Relaxed structures from a DFT study of an adlayer of Cp on Co/Si-terminated CoSi2(110)

They can include metastable forms and reference structures, such as a clean host or a free molecule. Learned potentials proposed many of the starting structures, and made any amorphous part.

A slab (C25Co40H25Si80), relaxed in rev-vdW-DF2 with the first 72 atoms held:
170
Lattice="13.1029 0 0 -4.3676 12.3535 0 0 0 25" pbc="T T F"
Co 0 0 6
Co 6.551 0 6
Si 2.184 0.772 6
Si 8.735 0.772 6
Si 0 2.316 6
Si 6.551 2.316 6
Co 2.184 3.088 6
Co 8.735 3.088 6
Si 4.368 3.861 6
Si 10.919 3.861 6
Si 2.184 5.405 6
Si 8.735 5.405 6
Co -2.184 6.177 6
Co 4.368 6.177 6
Si 0 6.949 6
Si 6.551 6.949 6
Si -2.184 8.493 6
Si 4.368 8.493 6
Co 0 9.265 6
Co 6.552 9.265 6
Si 2.184 10.037 6
Si 8.735 10.037 6
Si 0 11.581 6
Si 6.551 11.581 6
Co 3.276 0 7.891
Co 9.827 0 7.891
Si 5.46 0.772 7.891
Si 12.011 0.772 7.891
Si 3.276 2.316 7.891
Si 9.827 2.316 7.891
Co -1.092 3.088 7.891
Co 5.459 3.088 7.891
Si 1.092 3.861 7.891
Si 7.643 3.861 7.891
Si -1.092 5.405 7.891
Si 5.46 5.405 7.891
Co 1.092 6.177 7.891
Co 7.643 6.177 7.891
Si 3.276 6.949 7.891
Si 9.827 6.949 7.891
Si 1.092 8.493 7.891
Si 7.643 8.493 7.891
Co -3.276 9.265 7.891
Co 3.276 9.265 7.891
Si -1.092 10.037 7.891
Si 5.46 10.037 7.891
Si -3.276 11.581 7.891
Si 3.276 11.581 7.891
Co 0 0 9.783
Co 6.551 0 9.783
Si 2.184 0.772 9.783
Si 8.735 0.772 9.783
Si 0 2.316 9.783
Si 6.551 2.316 9.783
Co 2.184 3.088 9.783
Co 8.735 3.088 9.783
Si 4.368 3.861 9.783
Si 10.919 3.861 9.783
Si 2.184 5.405 9.783
Si 8.735 5.405 9.783
Co -2.184 6.177 9.783
Co 4.368 6.177 9.783
Si 0 6.949 9.783
Si 6.551 6.949 9.783
Si -2.184 8.493 9.783
Si 4.368 8.493 9.783
Co 0 9.265 9.783
Co 6.552 9.265 9.783
Si 2.184 10.037 9.783
Si 8.735 10.037 9.783
Si 0 11.581 9.783
Si 6.551 11.581 9.783
Si 5.433 0.819 11.507
Si 1.125 8.443 11.502
Si 3.292 2.339 11.639
Si 1.059 3.885 11.627
Si -1.103 5.432 11.648
Si 5.486 5.387 11.632
Si 3.263 6.929 11.642
Si 5.417 10.063 11.643
Si -3.227 11.557 11.641
Si 12.041 0.755 11.677
Si 9.806 2.296 11.663
Co 12.005 3.071 11.659
Si 7.675 3.838 11.68
Co 7.639 6.172 11.652
Si 9.833 6.959 11.656
Si 7.608 8.491 11.682
Si -0.996 9.951 11.731
Si 3.175 11.66 11.725
Co 9.781 0.013 11.769
Co 5.48 3.075 11.8
Co 1.079 6.193 11.811
Co -3.238 9.256 11.754
Co 3.184 9.332 11.799
Co -0.992 12.287 11.804
Si 10.913 3.917 13.324
Si 2.151 0.878 13.368
Co 2.098 3.085 13.413
Si 8.694 5.417 13.432
Co 4.459 6.194 13.412
Si 4.403 8.389 13.375
Co 5.994 0.275 13.533
Si 0.027 2.231 13.479
Si 6.567 7.017 13.543
Si -1.916 8.477 13.548
Co 0.567 8.997 13.521
Si 8.566 9.93 13.511
Si 6.721 11.69 13.523
Si 8.43 0.763 13.557
Si 6.697 2.472 13.625
Si 4.236 3.906 13.575
Si 2.302 5.392 13.617
Co 10.779 6.109 13.567
Si -0.186 6.8 13.621
Co 6.384 9.357 13.62
Co -4.198 12.261 13.617
Co 8.86 3.108 13.668
Si 2.337 10.427 13.706
Si -0.153 11.187 13.706
C -2.24 9.546 15.123
C 4.825 9.607 15.125
C 3.698 10.662 15.099
C -1.521 10.943 15.094
C -2.645 12.002 15.122
C 4.413 12.06 15.133
C 10.454 3.345 15.286
C 10.952 4.793 15.281
C 9.364 9.838 15.253
C 5.913 11.775 15.263
C 6.012 2.646 15.378
C 4.712 3.447 15.433
C 8.565 4.674 15.413
C 9.753 5.643 15.367
C 0.491 6.707 15.382
C 6.098 10.28 15.387
C -3.92 11.334 15.386
C 5.588 1.166 15.477
C 1.758 5.852 15.478
C 0.973 8.165 15.481
H 11.136 2.539 15.568
C 9.053 3.321 15.632
H 1.896 0.517 15.768
H -1.227 5 15.816
H 7.599 5.003 15.799
H 4.654 8.736 15.771
H 10.803 0.038 16.007
H 8.419 0.275 16.008
H 6.308 0.51 15.99
H 4.813 4.41 15.958
H 1.605 4.883 15.978
H 9.7 6.535 15.996
H 0.265 8.854 15.966
H -1.881 8.969 15.994
H 8.834 9.215 15.985
H 3.133 10.566 16.042
H -0.959 11.034 16.04
C 4.268 1.248 16.106
C 3.75 2.503 16.076
H 6.797 9.871 16.124
H 8.491 11.741 16.13
H 6.694 2.941 16.189
H -0.228 6.478 16.189
C 2.726 6.756 16.16
C 2.265 8.034 16.159
H 8.594 2.578 16.284
H 2.778 2.8 16.477
H 3.783 0.403 16.586
H 3.671 6.424 16.595
H 2.773 8.858 16.653

A slab (C30Co40H30Si80), relaxed in rev-vdW-DF2 with the first 72 atoms held:
180
Lattice="13.1029 0 0 -4.3676 12.3535 0 0 0 25" pbc="T T F"
Co 0 0 6
Co 6.551 0 6
Si 2.184 0.772 6
Si 8.735 0.772 6
Si 0 2.316 6
Si 6.551 2.316 6
Co 2.184 3.088 6
Co 8.735 3.088 6
Si 4.368 3.861 6
Si 10.919 3.861 6
Si 2.184 5.405 6
Si 8.735 5.405 6
Co -2.184 6.177 6
Co 4.368 6.177 6
Si 0 6.949 6
Si 6.551 6.949 6
Si -2.184 8.493 6
Si 4.368 8.493 6
Co 0 9.265 6
Co 6.552 9.265 6
Si 2.184 10.037 6
Si 8.735 10.037 6
Si 0 11.581 6
Si 6.551 11.581 6
Co 3.276 0 7.891
Co 9.827 0 7.891
Si 5.46 0.772 7.891
Si 12.011 0.772 7.891
Si 3.276 2.316 7.891
Si 9.827 2.316 7.891
Co -1.092 3.088 7.891
Co 5.459 3.088 7.891
Si 1.092 3.861 7.891
Si 7.643 3.861 7.891
Si -1.092 5.405 7.891
Si 5.46 5.405 7.891
Co 1.092 6.177 7.891
Co 7.643 6.177 7.891
Si 3.276 6.949 7.891
Si 9.827 6.949 7.891
Si 1.092 8.493 7.891
Si 7.643 8.493 7.891
Co -3.276 9.265 7.891
Co 3.276 9.265 7.891
Si -1.092 10.037 7.891
Si 5.46 10.037 7.891
Si -3.276 11.581 7.891
Si 3.276 11.581 7.891
Co 0 0 9.783
Co 6.551 0 9.783
Si 2.184 0.772 9.783
Si 8.735 0.772 9.783
Si 0 2.316 9.783
Si 6.551 2.316 9.783
Co 2.184 3.088 9.783
Co 8.735 3.088 9.783
Si 4.368 3.861 9.783
Si 10.919 3.861 9.783
Si 2.184 5.405 9.783
Si 8.735 5.405 9.783
Co -2.184 6.177 9.783
Co 4.368 6.177 9.783
Si 0 6.949 9.783
Si 6.551 6.949 9.783
Si -2.184 8.493 9.783
Si 4.368 8.493 9.783
Co 0 9.265 9.783
Co 6.552 9.265 9.783
Si 2.184 10.037 9.783
Si 8.735 10.037 9.783
Si 0 11.581 9.783
Si 6.551 11.581 9.783
Si 0.92 3.985 11.366
Si 9.749 6.995 11.538
Si 5.398 0.808 11.624
Si 3.254 2.316 11.618
Si 3.351 11.528 11.59
Co 9.883 0.018 11.745
Si 12.087 0.737 11.745
Si 9.839 2.324 11.691
Co 5.43 3.114 11.729
Si 7.659 3.847 11.686
Si -1.177 5.442 11.673
Si 5.434 5.402 11.678
Co 7.596 6.182 11.711
Si 3.315 6.886 11.711
Si 1.109 8.491 11.665
Si 7.631 8.516 11.658
Co 3.283 9.219 11.736
Co -3.269 9.294 11.719
Si -1.034 10.026 11.699
Si 5.476 10.048 11.651
Si -3.293 11.594 11.706
Co -1.128 12.35 11.748
Co -1.052 3.066 11.81
Co 1.106 6.158 11.789
Co 1.774 3.343 13.178
Co 6.543 0.029 13.329
Co 10.664 6.359 13.383
Si 4.493 8.35 13.387
Si -2.018 8.517 13.405
Si 8.658 0.807 13.524
Si 2.157 1.107 13.49
Si 6.641 2.331 13.479
Si 4.036 3.754 13.479
Si 10.921 4.061 13.532
Si 8.723 5.335 13.465
Si -0.202 6.852 13.491
Co 6.517 9.293 13.509
Si 0.05 11.458 13.517
Si 6.7 11.528 13.495
Co 8.841 3.11 13.604
Si 6.574 7.024 13.576
Co 0.125 9.141 13.639
Si 8.694 9.952 13.598
Si 2.208 10.151 13.57
Si -0.142 2.128 13.725
Si 2.298 5.535 13.661
Co 4.476 6.067 13.669
Co -4.234 12.251 13.719
H 1.882 7.6 14.941
H -2.121 11.135 14.891
C 3.324 1.319 15.036
C 4.236 2.608 15.038
C 4.255 0.121 15.149
C 5.681 0.618 15.111
C 1.212 3.782 15.124
C -1.116 4.483 15.106
H 6.354 4.708 15.114
C -0.196 5.765 15.103
C 5.684 2.132 15.157
C 1.536 8.607 15.187
C -3.169 11.096 15.195
C -0.195 3.269 15.304
C 1.251 5.283 15.285
C 5.892 5.683 15.284
C 8.923 1.162 15.512
C 2.584 9.625 15.532
C 9.332 9.76 15.523
C 6.723 6.885 15.621
H -3.132 8.871 15.602
H 3.643 9.348 15.551
H 1.962 3.247 15.715
H 6.33 0.112 15.838
H 7.981 0.66 15.782
H 8.016 3.259 15.785
C 4.573 5.898 15.813
H 2.675 1.358 15.926
C 8.896 2.619 15.863
H 3.981 3.207 15.927
H 11.27 4.567 15.932
H 7.782 6.783 15.879
H 6.195 2.543 16.042
H -0.492 6.399 15.951
C 0.386 8.927 15.98
H -0.33 11.838 16.017
C -3.867 12.072 15.971
H 3.887 5.102 16.089
H -0.495 8.307 16.114
H 0.843 0.728 16.177
H 1.711 5.641 16.222
H 5.989 11.93 16.212
C 10.051 0.619 16.256
H -0.377 2.736 16.25
C 5.832 7.741 16.401
C 4.598 7.158 16.517
C 8.397 10.023 16.603
C 2.045 10.371 16.646
C 9.891 2.83 16.807
H 6.086 8.726 16.779
C 0.741 9.982 16.878
C 8.337 11.365 16.851
C 10.609 1.619 17.025
H 3.744 7.579 17.047
H 7.87 9.246 17.148
H 2.607 11.105 17.224
H 10.051 3.758 17.355
H 0.083 10.385 17.648
H 7.732 11.829 17.625
H 11.444 1.513 17.715

A slab (C30Co40H30Si80), relaxed in rev-vdW-DF2 with the first 72 atoms held:
180
Lattice="13.1029 0 0 -4.3676 12.3535 0 0 0 25" pbc="T T F"
Co 0 0 6
Co 6.551 0 6
Si 2.184 0.772 6
Si 8.735 0.772 6
Si 0 2.316 6
Si 6.551 2.316 6
Co 2.184 3.088 6
Co 8.735 3.088 6
Si 4.368 3.861 6
Si 10.919 3.861 6
Si 2.184 5.405 6
Si 8.735 5.405 6
Co -2.184 6.177 6
Co 4.368 6.177 6
Si 0 6.949 6
Si 6.551 6.949 6
Si -2.184 8.493 6
Si 4.368 8.493 6
Co 0 9.265 6
Co 6.552 9.265 6
Si 2.184 10.037 6
Si 8.735 10.037 6
Si 0 11.581 6
Si 6.551 11.581 6
Co 3.276 0 7.891
Co 9.827 0 7.891
Si 5.46 0.772 7.891
Si 12.011 0.772 7.891
Si 3.276 2.316 7.891
Si 9.827 2.316 7.891
Co -1.092 3.088 7.891
Co 5.459 3.088 7.891
Si 1.092 3.861 7.891
Si 7.643 3.861 7.891
Si -1.092 5.405 7.891
Si 5.46 5.405 7.891
Co 1.092 6.177 7.891
Co 7.643 6.177 7.891
Si 3.276 6.949 7.891
Si 9.827 6.949 7.891
Si 1.092 8.493 7.891
Si 7.643 8.493 7.891
Co -3.276 9.265 7.891
Co 3.276 9.265 7.891
Si -1.092 10.037 7.891
Si 5.46 10.037 7.891
Si -3.276 11.581 7.891
Si 3.276 11.581 7.891
Co 0 0 9.783
Co 6.551 0 9.783
Si 2.184 0.772 9.783
Si 8.735 0.772 9.783
Si 0 2.316 9.783
Si 6.551 2.316 9.783
Co 2.184 3.088 9.783
Co 8.735 3.088 9.783
Si 4.368 3.861 9.783
Si 10.919 3.861 9.783
Si 2.184 5.405 9.783
Si 8.735 5.405 9.783
Co -2.184 6.177 9.783
Co 4.368 6.177 9.783
Si 0 6.949 9.783
Si 6.551 6.949 9.783
Si -2.184 8.493 9.783
Si 4.368 8.493 9.783
Co 0 9.265 9.783
Co 6.552 9.265 9.783
Si 2.184 10.037 9.783
Si 8.735 10.037 9.783
Si 0 11.581 9.783
Si 6.551 11.581 9.783
Si 12.026 0.772 11.643
Si 9.856 2.295 11.6
Si 1.085 3.813 11.647
Si 3.254 6.99 11.63
Si -1.104 10.033 11.637
Si 5.436 10.055 11.584
Co 9.805 0 11.664
Si 5.445 0.773 11.696
Si 3.251 2.344 11.687
Co -1.058 3.079 11.734
Co 5.444 3.125 11.733
Si 7.687 3.853 11.658
Si -1.126 5.421 11.698
Co 1.084 6.149 11.69
Co 7.609 6.175 11.723
Si 9.838 6.907 11.71
Si 1.088 8.485 11.666
Si 7.605 8.49 11.683
Co 9.815 9.223 11.673
Co 3.258 9.299 11.704
Si -3.293 11.567 11.664
Si 3.219 11.638 11.728
Co 3.267 0.009 11.754
Si 5.395 5.455 11.797
Si 2.288 5.354 13.337
Si 6.583 11.542 13.329
Si 2 0.847 13.384
Si 6.737 2.374 13.439
Si 10.895 3.926 13.441
Si -2.093 8.443 13.438
Si 4.434 8.511 13.412
Si 8.679 0.75 13.528
Co 8.922 2.979 13.454
Si 4.303 3.865 13.549
Si 8.768 5.294 13.506
Si -0.016 6.893 13.529
Si 6.525 7.026 13.541
Co 0.023 9.214 13.501
Si 8.77 9.963 13.467
Co 2.113 3.133 13.624
Co 6.468 9.33 13.581
Si 2.184 10.127 13.55
Si -0.019 11.486 13.597
Co 8.68 12.254 13.601
Co 6.47 0.081 13.675
Si -0.064 2.219 13.65
Co 10.899 6.171 13.7
Co 4.202 6.326 13.769
H 4.675 1.669 14.928
C 6.743 3.526 15.03
C 7.655 4.81 15.024
H 0.469 4.729 15.061
C 2.566 6.574 15.124
C 1.117 7.067 15.136
C 3.474 7.802 15.132
C 1.141 8.583 15.084
C 2.585 9.051 15.144
C 5.029 0.67 15.188
C 5.301 4.029 15.207
C 6.737 6.029 15.192
C 0.793 3.709 15.258
C 5.311 5.538 15.337
C 6.342 10.676 15.285
C 7.348 11.844 15.304
C 8.509 9.746 15.437
C 8.666 11.241 15.448
C 7.059 9.442 15.528
C -0.224 2.689 15.648
C -0.369 11.995 15.551
H -1.419 12.292 15.637
H 5.328 10.857 15.651
H 11.412 0.425 15.775
C 2.051 3.313 15.807
H -0.996 5.673 15.772
H 0.494 9.077 15.825
C 6.225 0.336 15.906
H 7.037 2.924 15.904
H 11.857 3.005 15.878
H 8.333 4.757 15.882
C -1.999 6.091 15.9
H 4.796 3.52 16.043
H 2.872 3.988 16.021
H 2.762 5.904 15.967
H 0.603 6.696 16.038
H 7.087 6.67 16.018
H 4.197 7.817 15.958
H 9.226 9.11 15.961
H 2.832 9.701 15.992
H -3.61 11.695 15.991
H 7.063 1.003 16.086
H 4.803 5.907 16.242
H -1.515 8.3 16.159
H 6.673 8.648 16.169
C -2.086 7.435 16.494
C 0.481 1.805 16.57
C 1.805 2.141 16.627
C 0.234 11.208 16.612
H 10.164 4.183 16.671
C 10.253 5.267 16.755
C 1.539 11.598 16.792
H 0.011 0.995 17.122
H 2.568 1.641 17.225
H -0.287 10.43 17.17
C 10.127 7.408 17.543
H 2.232 11.175 17.52
C 9.659 6.055 17.712
H 9.834 8.257 18.163
H 8.973 5.719 18.489

A slab (C30Co40H30Si80), relaxed in rev-vdW-DF2 with the first 72 atoms held:
180
Lattice="13.1029 0 0 -4.3676 12.3535 0 0 0 25" pbc="T T F"
Co 0 0 6
Co 6.551 0 6
Si 2.184 0.772 6
Si 8.735 0.772 6
Si 0 2.316 6
Si 6.551 2.316 6
Co 2.184 3.088 6
Co 8.735 3.088 6
Si 4.368 3.861 6
Si 10.919 3.861 6
Si 2.184 5.405 6
Si 8.735 5.405 6
Co -2.184 6.177 6
Co 4.368 6.177 6
Si 0 6.949 6
Si 6.551 6.949 6
Si -2.184 8.493 6
Si 4.368 8.493 6
Co 0 9.265 6
Co 6.552 9.265 6
Si 2.184 10.037 6
Si 8.735 10.037 6
Si 0 11.581 6
Si 6.551 11.581 6
Co 3.276 0 7.891
Co 9.827 0 7.891
Si 5.46 0.772 7.891
Si 12.011 0.772 7.891
Si 3.276 2.316 7.891
Si 9.827 2.316 7.891
Co -1.092 3.088 7.891
Co 5.459 3.088 7.891
Si 1.092 3.861 7.891
Si 7.643 3.861 7.891
Si -1.092 5.405 7.891
Si 5.46 5.405 7.891
Co 1.092 6.177 7.891
Co 7.643 6.177 7.891
Si 3.276 6.949 7.891
Si 9.827 6.949 7.891
Si 1.092 8.493 7.891
Si 7.643 8.493 7.891
Co -3.276 9.265 7.891
Co 3.276 9.265 7.891
Si -1.092 10.037 7.891
Si 5.46 10.037 7.891
Si -3.276 11.581 7.891
Si 3.276 11.581 7.891
Co 0 0 9.783
Co 6.551 0 9.783
Si 2.184 0.772 9.783
Si 8.735 0.772 9.783
Si 0 2.316 9.783
Si 6.551 2.316 9.783
Co 2.184 3.088 9.783
Co 8.735 3.088 9.783
Si 4.368 3.861 9.783
Si 10.919 3.861 9.783
Si 2.184 5.405 9.783
Si 8.735 5.405 9.783
Co -2.184 6.177 9.783
Co 4.368 6.177 9.783
Si 0 6.949 9.783
Si 6.551 6.949 9.783
Si -2.184 8.493 9.783
Si 4.368 8.493 9.783
Co 0 9.265 9.783
Co 6.552 9.265 9.783
Si 2.184 10.037 9.783
Si 8.735 10.037 9.783
Si 0 11.581 9.783
Si 6.551 11.581 9.783
Si 11.977 0.769 11.63
Si 9.875 2.266 11.58
Si -1.082 5.439 11.634
Si 3.261 6.967 11.62
Si 1.112 8.488 11.638
Si -1.137 10.046 11.603
Co 3.243 0.036 11.732
Si 5.468 0.779 11.692
Si 3.278 2.341 11.695
Co -1.069 3.091 11.67
Co 5.511 3.1 11.726
Si 1.144 3.837 11.7
Si 7.733 3.808 11.719
Si 5.426 5.441 11.715
Co 7.659 6.134 11.724
Co 1.084 6.162 11.709
Si 9.841 6.93 11.691
Si 7.624 8.487 11.683
Co 3.288 9.288 11.727
Co 9.775 9.277 11.726
Si 5.501 10.002 11.709
Si -3.3 11.597 11.651
Si 3.208 11.573 11.682
Co 5.421 12.324 11.693
Si 10.933 3.96 13.349
Si 8.598 0.707 13.414
Si -2.117 8.426 13.381
Co -0.047 9.274 13.43
Si 0.075 11.491 13.358
Co 13.006 0.14 13.484
Si 6.71 2.356 13.526
Si 4.362 3.946 13.481
Si 8.788 5.272 13.518
Si 2.241 5.357 13.473
Si -0.033 7.027 13.47
Si 6.491 6.963 13.479
Si 4.457 8.483 13.492
Si 8.69 10.234 13.531
Si 2.056 0.781 13.589
Si 0.027 2.446 13.562
Co 9.055 2.862 13.592
Co -2.159 6.139 13.645
Co 4.287 6.256 13.572
Si 2.134 10.042 13.561
Si 6.473 11.544 13.566
Co 6.511 0.042 13.698
Co 2.227 3.072 13.658
Co 6.608 9.26 13.651
H 4.254 1.811 14.929
H 8.498 7.784 14.905
C 12.041 1.02 15.036
C 10.65 0.421 15.107
C 9.663 1.579 15.097
C 10.448 2.857 15.104
C 6.779 3.561 15.07
C 7.683 4.853 15.072
C 8.078 8.765 15.139
C 3.189 1.88 15.169
C 11.935 2.529 15.156
C 5.325 4.05 15.173
H -0.23 4.927 15.228
C 6.726 6.047 15.173
C 5.297 5.559 15.252
C -0.69 5.915 15.291
C 0.175 7.113 15.538
C 9.036 9.858 15.514
C 2.506 0.634 15.644
H -3 9.641 15.617
C 2.171 10.081 15.566
C 1.56 11.466 15.573
H 12.756 0.591 15.754
C 2.521 2.998 15.81
C -1.999 6.202 15.828
H 1.24 6.985 15.753
C 6.836 9.04 15.817
H 0.511 11.616 15.826
H -1.324 12.044 15.753
H 8.9 1.537 15.88
H 10.134 3.58 15.864
H 1.569 9.246 15.932
C 6.928 0.013 16
H -0.672 2.972 16.029
H 7.04 2.968 15.962
H 4.809 3.557 16.004
H 2.943 3.986 15.97
H 8.33 4.819 15.966
H 7.013 6.705 16
H 6.048 8.319 16.01
H 6.161 12.155 16
H 4.691 5.983 16.068
H 10.392 5.447 16.151
C 3.47 10.261 16.231
H 6.715 1.03 16.322
C -0.663 8.028 16.307
H 4.152 9.442 16.449
C -1.909 7.482 16.488
C 3.685 11.582 16.482
C 8.353 10.601 16.56
C 1.609 1.076 16.692
H -0.344 9 16.683
C 7.077 10.136 16.719
C 1.596 2.446 16.763
H -2.73 7.942 17.038
H 4.551 12.002 16.986
H 8.797 11.398 17.142
H 1.079 0.422 17.375
H 6.352 10.505 17.445
H 1.027 3.04 17.479

A slab (C40Co40H40Si80), relaxed in rev-vdW-DF2 with the first 72 atoms held:
200
Lattice="13.1029 0 0 -4.3676 12.3535 0 0 0 25" pbc="T T F"
Co 0 0 6
Co 6.551 0 6
Si 2.184 0.772 6
Si 8.735 0.772 6
Si 0 2.316 6
Si 6.551 2.316 6
Co 2.184 3.088 6
Co 8.735 3.088 6
Si 4.368 3.861 6
Si 10.919 3.861 6
Si 2.184 5.405 6
Si 8.735 5.405 6
Co -2.184 6.177 6
Co 4.368 6.177 6
Si 0 6.949 6
Si 6.551 6.949 6
Si -2.184 8.493 6
Si 4.368 8.493 6
Co 0 9.265 6
Co 6.552 9.265 6
Si 2.184 10.037 6
Si 8.735 10.037 6
Si 0 11.581 6
Si 6.551 11.581 6
Co 3.276 0 7.891
Co 9.827 0 7.891
Si 5.46 0.772 7.891
Si 12.011 0.772 7.891
Si 3.276 2.316 7.891
Si 9.827 2.316 7.891
Co -1.092 3.088 7.891
Co 5.459 3.088 7.891
Si 1.092 3.861 7.891
Si 7.643 3.861 7.891
Si -1.092 5.405 7.891
Si 5.46 5.405 7.891
Co 1.092 6.177 7.891
Co 7.643 6.177 7.891
Si 3.276 6.949 7.891
Si 9.827 6.949 7.891
Si 1.092 8.493 7.891
Si 7.643 8.493 7.891
Co -3.276 9.265 7.891
Co 3.276 9.265 7.891
Si -1.092 10.037 7.891
Si 5.46 10.037 7.891
Si -3.276 11.581 7.891
Si 3.276 11.581 7.891
Co 0 0 9.783
Co 6.551 0 9.783
Si 2.184 0.772 9.783
Si 8.735 0.772 9.783
Si 0 2.316 9.783
Si 6.551 2.316 9.783
Co 2.184 3.088 9.783
Co 8.735 3.088 9.783
Si 4.368 3.861 9.783
Si 10.919 3.861 9.783
Si 2.184 5.405 9.783
Si 8.735 5.405 9.783
Co -2.184 6.177 9.783
Co 4.368 6.177 9.783
Si 0 6.949 9.783
Si 6.551 6.949 9.783
Si -2.184 8.493 9.783
Si 4.368 8.493 9.783
Co 0 9.265 9.783
Co 6.552 9.265 9.783
Si 2.184 10.037 9.783
Si 8.735 10.037 9.783
Si 0 11.581 9.783
Si 6.551 11.581 9.783
Si 5.463 0.766 11.649
Si 1.054 3.84 11.646
Si 7.614 3.869 11.631
Si 3.244 6.979 11.629
Si 7.597 8.469 11.641
Si 5.479 10.073 11.645
Si -3.235 11.556 11.627
Co 3.285 0.016 11.691
Co 9.839 0.039 11.708
Si 12.065 0.741 11.693
Si 3.241 2.348 11.68
Co 5.439 3.102 11.69
Co 11.983 3.077 11.732
Si -1.13 5.423 11.717
Co 1.063 6.18 11.687
Co 7.638 6.165 11.699
Si 9.839 6.942 11.667
Si 1.084 8.52 11.705
Co 9.806 9.23 11.676
Co 3.28 9.29 11.666
Si -1.101 10.03 11.653
Si 3.267 11.618 11.697
Si 9.755 2.362 11.778
Si 5.401 5.449 11.759
Si 6.546 2.233 13.431
Si 2.222 5.368 13.405
Si 4.433 8.532 13.422
Si 8.583 9.984 13.367
Si 8.691 0.781 13.521
Si 2.256 0.911 13.529
Si 0.053 2.164 13.525
Si 4.294 3.888 13.478
Si 10.842 3.924 13.498
Si 8.797 5.412 13.484
Si -0.047 6.999 13.492
Si 6.537 6.977 13.494
Si -2.135 8.548 13.534
Si 2.26 10.105 13.533
Si 0.063 11.564 13.474
Si 6.655 11.573 13.484
Co 6.5 0.027 13.642
Co 2.105 3.168 13.597
Co 0.065 9.318 13.566
Co 6.515 9.263 13.59
Co -4.188 12.179 13.56
Co 8.564 3.174 13.706
Co 4.242 6.31 13.705
Co 10.854 6.255 13.668
C 11.188 0.446 15.025
C 12.002 1.793 15.026
C 7.68 4.675 15.041
C -2.218 9.887 14.963
C -3.517 10.698 14.999
C -1.042 10.918 15.014
C 10.993 2.931 15.147
C 6.763 3.443 15.052
C 5.315 3.962 15.117
C 6.784 5.918 15.107
C 2.503 6.569 15.059
C 1.088 7.174 15.084
C 3.487 7.733 15.094
C 1.219 8.685 15.119
C 2.69 9.031 15.114
C 9.715 0.844 15.172
C 5.34 5.471 15.24
C -1.708 12.289 15.162
C 9.614 2.347 15.284
C -3.171 12.087 15.267
H -1.338 5.605 15.499
H 0.297 4.877 15.581
H 2.89 4.084 15.69
H 5.904 8.11 15.708
C 6.551 8.99 15.748
H 8.839 10.296 15.708
H 7.384 1.008 15.754
C 2.017 3.442 15.828
C 6.61 0.261 15.923
H 3.106 0.554 15.927
H 4.785 1.567 15.915
H -0.458 1.809 15.919
H 6.973 2.82 15.929
H 4.78 3.479 15.945
H 8.341 4.685 15.907
H 2.648 5.907 15.92
H 7.129 6.548 15.935
H -2.224 9.301 15.894
H 2.995 9.693 15.929
H -0.387 10.759 15.882
H 7.125 12.187 15.885
H 0.664 0.32 16.021
H 9.222 0.294 15.981
H 11.258 3.616 15.96
C -2.083 6.218 16.028
H 0.552 6.792 15.965
H 4.16 7.699 15.957
H 0.702 9.186 15.954
H 4.959 10.515 16.127
H 9.032 2.689 16.154
C 0.769 4.12 16.194
H 4.844 5.843 16.152
H 8.504 7.94 16.343
C 5.328 0.767 16.407
H -0.88 8.096 16.417
C 7.765 8.718 16.544
C 5.896 10.089 16.462
C -1.639 7.4 16.749
C 2.239 2.502 16.931
H 9.74 4.538 16.867
C 2.616 11.601 16.91
C 10.117 5.55 16.959
H 3.594 11.146 17.016
H 3.166 1.973 17.122
C 0.276 3.6 17.363
C 4.934 0.056 17.515
C 6.645 10.453 17.549
C 7.804 9.588 17.605
C 1.202 2.597 17.829
C 1.607 11.466 17.834
H -0.648 3.897 17.861
C -2.289 7.476 17.961
H 4.003 0.168 18.071
C 9.975 6.318 18.094
H 6.413 11.245 18.262
H 8.58 9.62 18.37
H -2.16 8.26 18.707
H 1.618 10.808 18.702
H 1.129 2.063 18.777
H 9.372 6.065 18.965
